Relaxed structures: C2/c Ta2O5(110) on Pnnm PtO2(100)

2 cells of Ta2O5(110) on 5 of PtO2(100), with [001] along [01-1]; the film is strained by +0.6% and −3.2% in the plane and +1.1% along its normal. The learned potential PET-MAD placed the film on the substrate, for up to three pairs of terminations. DFT then relaxed up to 6 Å on each side of the interface, with the rest of the substrate held and the rest of the film rigid, and the same atoms of each slab alone.

The interface (180 O, 50 Pt and 32 Ta atoms), relaxed in r2SCAN+rVV10:
262
Lattice="3.1543 4.5249 0 -9.463 9.0497 0 0 0 53.76" pbc="T T F"
O 0 1.444 6.552
O -3.154 5.969 6.552
O 0 5.969 6.552
O -6.309 10.494 6.552
O -3.154 10.494 6.552
Pt -1.58 2.271 7.398
Pt 1.574 2.271 7.398
Pt -4.734 6.796 7.398
Pt -1.58 6.796 7.398
Pt -4.734 11.321 7.398
O -3.156 3.373 8.015
O -0.002 3.373 8.015
O -6.31 7.898 8.015
O -3.156 7.898 8.015
O -6.31 12.423 8.015
O -4.73 5.624 8.99
O -1.576 5.624 8.99
O 1.578 5.624 8.99
O -7.885 10.149 8.99
O -4.73 10.149 8.99
Pt 0.001 -0.001 9.632
Pt -3.153 4.524 9.632
Pt 0.001 4.524 9.632
Pt -6.308 9.049 9.632
Pt -3.153 9.049 9.632
O -1.576 3.444 10.283
O 1.579 3.444 10.283
O -7.884 7.969 10.283
O -4.73 7.969 10.283
O -1.576 7.969 10.283
O 0.001 1.188 11.245
O -3.153 5.713 11.245
O 0.002 5.713 11.245
O -6.307 10.238 11.245
O -3.153 10.238 11.245
Pt -1.577 2.262 11.89
Pt 1.577 2.262 11.89
Pt -4.731 6.787 11.89
Pt -1.577 6.787 11.89
Pt -4.731 11.312 11.89
O -3.154 3.347 12.519
O 0 3.347 12.519
O -6.309 7.872 12.519
O -3.154 7.872 12.519
O -6.309 12.397 12.519
O -4.731 5.609 13.512
O -1.577 5.609 13.512
O 1.577 5.609 13.512
O -7.886 10.134 13.512
O -4.731 10.134 13.512
Pt 0 0 14.141
Pt -3.154 4.525 14.141
Pt 0 4.525 14.141
Pt -6.309 9.05 14.141
Pt -3.154 9.05 14.141
O -1.577 3.44 14.77
O 1.577 3.44 14.77
O -7.886 7.965 14.77
O -4.731 7.965 14.77
O -1.577 7.965 14.77
O 0 1.178 15.762
O -3.154 5.703 15.762
O 0 5.703 15.762
O -6.309 10.227 15.762
O -3.154 10.227 15.762
Pt -1.577 2.262 16.392
Pt 1.577 2.262 16.392
Pt -4.731 6.787 16.392
Pt -1.577 6.787 16.392
Pt -4.731 11.312 16.392
O -3.154 3.347 17.021
O 0 3.347 17.021
O -6.309 7.872 17.021
O -3.154 7.872 17.021
O -6.309 12.397 17.021
O -4.731 5.609 18.013
O -1.577 5.609 18.013
O 1.577 5.609 18.013
O -7.886 10.134 18.013
O -4.731 10.134 18.013
Pt 0 0 18.642
Pt -3.154 4.525 18.642
Pt 0 4.525 18.642
Pt -6.309 9.05 18.642
Pt -3.154 9.05 18.642
O -1.577 3.44 19.271
O 1.577 3.44 19.271
O -7.886 7.965 19.271
O -4.731 7.965 19.271
O -1.577 7.965 19.271
O 0 1.178 20.264
O -3.154 5.703 20.264
O 0 5.703 20.264
O -6.309 10.227 20.264
O -3.154 10.227 20.264
Pt -1.577 2.262 20.893
Pt 1.577 2.262 20.893
Pt -4.731 6.787 20.893
Pt -1.577 6.787 20.893
Pt -4.731 11.312 20.893
O -3.154 3.347 21.522
O 0 3.347 21.522
O -6.309 7.872 21.522
O -3.154 7.872 21.522
O -6.309 12.397 21.522
O -4.731 5.609 22.515
O -1.577 5.609 22.515
O 1.577 5.609 22.515
O -7.886 10.134 22.515
O -4.731 10.134 22.515
Pt -0.004 0.007 23.131
Pt -3.148 4.523 23.136
Pt 0 4.528 23.14
Pt -3.155 9.046 23.132
Pt -6.311 9.055 23.13
O -7.891 7.972 23.734
O -4.733 7.967 23.746
O -1.574 3.445 23.773
O 1.572 3.45 23.754
O -1.571 7.963 23.761
O -0.001 1.196 24.744
O -3.13 5.703 24.747
O -3.168 10.228 24.743
O -6.324 10.25 24.74
O 0.013 5.702 24.765
Pt -4.742 11.336 25.349
Pt -1.563 2.255 25.401
Pt 1.562 2.284 25.383
Pt -4.725 6.77 25.359
Pt -1.561 6.787 25.392
O -6.297 7.847 25.949
O -6.328 12.46 25.93
O -3.138 3.355 26.014
O -0.011 3.366 26.013
O -3.15 7.861 25.972
O -4.721 5.639 26.987
O 1.598 5.613 27.035
O -7.898 10.139 26.983
O -4.716 10.213 26.99
O -1.566 5.675 27.06
Pt -6.269 9.101 27.505
Pt -3.155 9.078 27.539
Pt -3.119 4.552 27.588
Pt -6.346 13.512 27.623
Pt 0.023 4.498 27.658
O 1.562 3.446 28.293
O -7.85 8.023 28.277
O -1.553 8.09 28.347
O -4.716 8.177 28.258
O -1.593 3.642 28.41
O 0.166 5.627 29.308
O 0.06 0.514 29.594
O -3.253 6.642 29.644
Ta -1.324 6.669 29.88
O -6.156 7.417 30.134
Ta -7.644 8.572 30.196
O -4.304 9.424 30.711
O -6.806 10.111 30.671
O -1.236 2.724 30.753
O -0.585 7.983 30.85
Ta -4.416 7.433 30.977
Ta 1.973 5.368 31.138
O -1.718 5.423 31.315
O -5.305 12.166 31.565
O 1.43 3.659 31.788
O -4.743 5.846 31.895
Ta -2.136 3.764 32.065
Ta -5.279 10.301 32.067
O 0.225 1.135 32.308
O -2.983 7.93 32.31
O 0.702 6.124 32.589
O -5.648 8.374 32.608
O -0.659 3.747 33.314
O -3.79 10.513 33.271
Ta 1.082 2.53 33.376
O -3.518 4.004 33.439
Ta -2.114 9.192 33.365
O -6.737 10.756 33.379
Ta 0.022 5.505 34.338
O -1.751 6.169 34.26
O -8.054 8.391 34.301
O 1.675 4.191 34.44
Ta -6.26 7.726 34.361
O -4.638 6.457 34.482
O 0.295 1.817 35.133
O -2.859 8.604 35.133
O -2.277 2.223 35.376
O -5.432 9.011 35.376
Ta -3.021 6.529 35.634
Ta -6.176 13.317 35.634
O -0.524 4.384 35.894
O -6.833 6.647 35.894
O -3.334 4.882 36.381
O -6.489 11.669 36.381
Ta -0.84 2.737 36.642
Ta -3.994 9.525 36.642
O -1.582 7.044 36.901
O -7.891 9.307 36.901
O 2.156 5.188 37.142
O -4.153 7.45 37.142
O 0.778 2.795 37.811
O -2.377 9.582 37.811
Ta -3.899 3.785 37.944
Ta -7.053 10.572 37.944
O -2.121 3.097 38.002
O -5.276 9.884 38.002
O -0.312 5.227 38.826
O -6.621 7.49 38.826
Ta 1.464 4.542 38.887
Ta -4.845 6.805 38.887
O -3.21 5.531 39.019
O -6.364 12.318 39.019
O -1.432 7.662 39.687
O -7.74 9.925 39.687
O -0.85 1.282 39.93
O -4.005 8.069 39.93
Ta -1.594 5.588 40.189
Ta -7.903 7.85 40.189
O 0.903 3.443 40.449
O -5.405 5.705 40.449
O -1.907 3.94 40.935
O -5.061 10.727 40.935
Ta 0.587 1.796 41.197
Ta -2.567 8.583 41.197
O -0.155 6.102 41.455
O -6.464 8.365 41.455
O -2.725 6.508 41.697
O -9.034 8.771 41.697
O -4.109 4.132 42.388
O -7.263 10.919 42.388
O -0.706 2.181 42.515
Ta -2.488 2.861 42.458
O -3.86 8.969 42.515
Ta -5.642 9.648 42.458
O 1.156 4.341 43.388
O -5.153 6.603 43.388
O -1.774 4.611 43.49
Ta -3.443 5.881 43.506
O -4.929 11.399 43.49
Ta -6.598 12.668 43.506
O 0.092 6.727 44.252
O -6.217 8.989 44.252
O -2.568 7.143 44.569
O -8.877 9.406 44.569
Ta -0.276 4.744 44.68
Ta -6.585 7.007 44.68
O -3.879 4.655 45.036
O -7.034 11.442 45.036
O -0.483 2.884 45.123
O -3.638 9.671 45.123
Ta -1.101 7.554 45.892
Ta -7.409 9.817 45.892
O 1.311 4.808 46.012
O -4.998 7.071 46.012
O -1.204 5.585 46.095
O -7.512 7.847 46.095
Ta -1.051 1.827 46.491
Ta -4.205 8.614 46.491
O -2.563 2.832 47.025
O -5.717 9.619 47.025
O 0.686 1.362 47.178
O -2.468 8.149 47.178

The strained slab of C2/c Ta2O5(110) alone (80 O and 32 Ta atoms), relaxed in r2SCAN+rVV10:
112
Lattice="3.1543 4.5249 0 -9.463 9.0497 0 0 0 30.72" pbc="T T F"
O 0.023 0.179 6.595
O -3.131 6.967 6.595
O 0.13 5.501 6.749
O -6.179 7.763 6.749
Ta -1.389 6.5 7.281
Ta -7.698 8.763 7.281
O -1.244 2.758 7.668
O -4.399 9.545 7.668
O -0.597 8.044 7.764
O -6.906 10.306 7.764
Ta 1.815 5.305 7.871
Ta -4.494 7.568 7.871
O 1.447 3.689 8.75
O -1.952 5.451 8.66
O -4.861 5.951 8.75
O -5.107 12.238 8.66
Ta -2.169 3.587 9.095
Ta -5.323 10.375 9.095
O 0.132 1.207 9.195
O -3.022 7.995 9.195
O 0.625 6.134 9.52
O -5.684 8.396 9.52
Ta 1.004 2.464 10.279
O -0.669 3.726 10.284
Ta -2.15 9.251 10.279
O -3.823 10.513 10.284
O -3.6 3.986 10.391
O -6.754 10.774 10.391
Ta 0.035 5.477 11.312
O -1.745 6.156 11.251
Ta -6.274 7.739 11.312
O -8.054 8.418 11.251
O 1.662 4.208 11.389
O -4.646 6.471 11.389
O 0.282 1.826 12.077
O -2.872 8.613 12.077
O -2.29 2.232 12.32
O -5.445 9.02 12.32
Ta -3.034 6.538 12.579
Ta -6.188 13.326 12.579
O -0.537 4.393 12.839
O -6.846 6.656 12.839
O -3.347 4.891 13.325
O -6.501 11.678 13.325
Ta -0.853 2.747 13.587
Ta -4.007 9.534 13.587
O -1.595 7.053 13.845
O -7.904 9.316 13.845
O 2.143 5.197 14.087
O -4.166 7.459 14.087
O 0.765 2.804 14.756
O -2.389 9.592 14.756
O -2.134 3.106 14.947
Ta -3.912 3.794 14.889
O -5.288 9.893 14.947
Ta -7.066 10.582 14.889
Ta 1.451 4.551 15.831
O -0.325 5.236 15.771
Ta -4.857 6.814 15.831
O -6.634 7.499 15.771
O -3.223 5.54 15.963
O -6.377 12.328 15.963
O -1.445 7.671 16.631
O -7.753 9.934 16.631
O -0.863 1.291 16.874
O -4.017 8.078 16.874
Ta -1.607 5.597 17.133
Ta -7.915 7.859 17.133
O 0.89 3.452 17.393
O -5.418 5.714 17.393
O -1.92 3.949 17.88
O -5.074 10.737 17.88
Ta 0.574 1.805 18.141
Ta -2.58 8.592 18.141
O -0.168 6.112 18.4
O -6.477 8.374 18.4
O -2.738 6.518 18.641
O -9.047 8.78 18.641
O -4.122 4.141 19.333
O -7.276 10.928 19.333
Ta -2.5 2.87 19.402
Ta -5.655 9.657 19.402
O -0.718 2.19 19.46
O -3.873 8.978 19.46
O 1.143 4.35 20.332
O -5.166 6.612 20.332
O -1.787 4.621 20.435
O -4.942 11.408 20.435
Ta -3.456 5.89 20.451
Ta -6.61 12.677 20.451
O 0.079 6.736 21.197
O -6.23 8.999 21.197
O -2.581 7.152 21.514
O -8.89 9.415 21.514
Ta -0.289 4.754 21.624
Ta -6.598 7.016 21.624
O -3.892 4.664 21.981
O -7.047 11.451 21.981
O -0.496 2.893 22.067
O -3.651 9.68 22.067
Ta -1.113 7.563 22.837
Ta -7.422 9.826 22.837
O 1.298 4.817 22.957
O -1.216 5.594 23.04
O -5.011 7.08 22.957
O -7.525 7.856 23.04
Ta -1.064 1.836 23.436
Ta -4.218 8.623 23.436
O -2.576 2.841 23.969
O -5.73 9.629 23.969
O 0.673 1.371 24.122
O -2.481 8.158 24.122
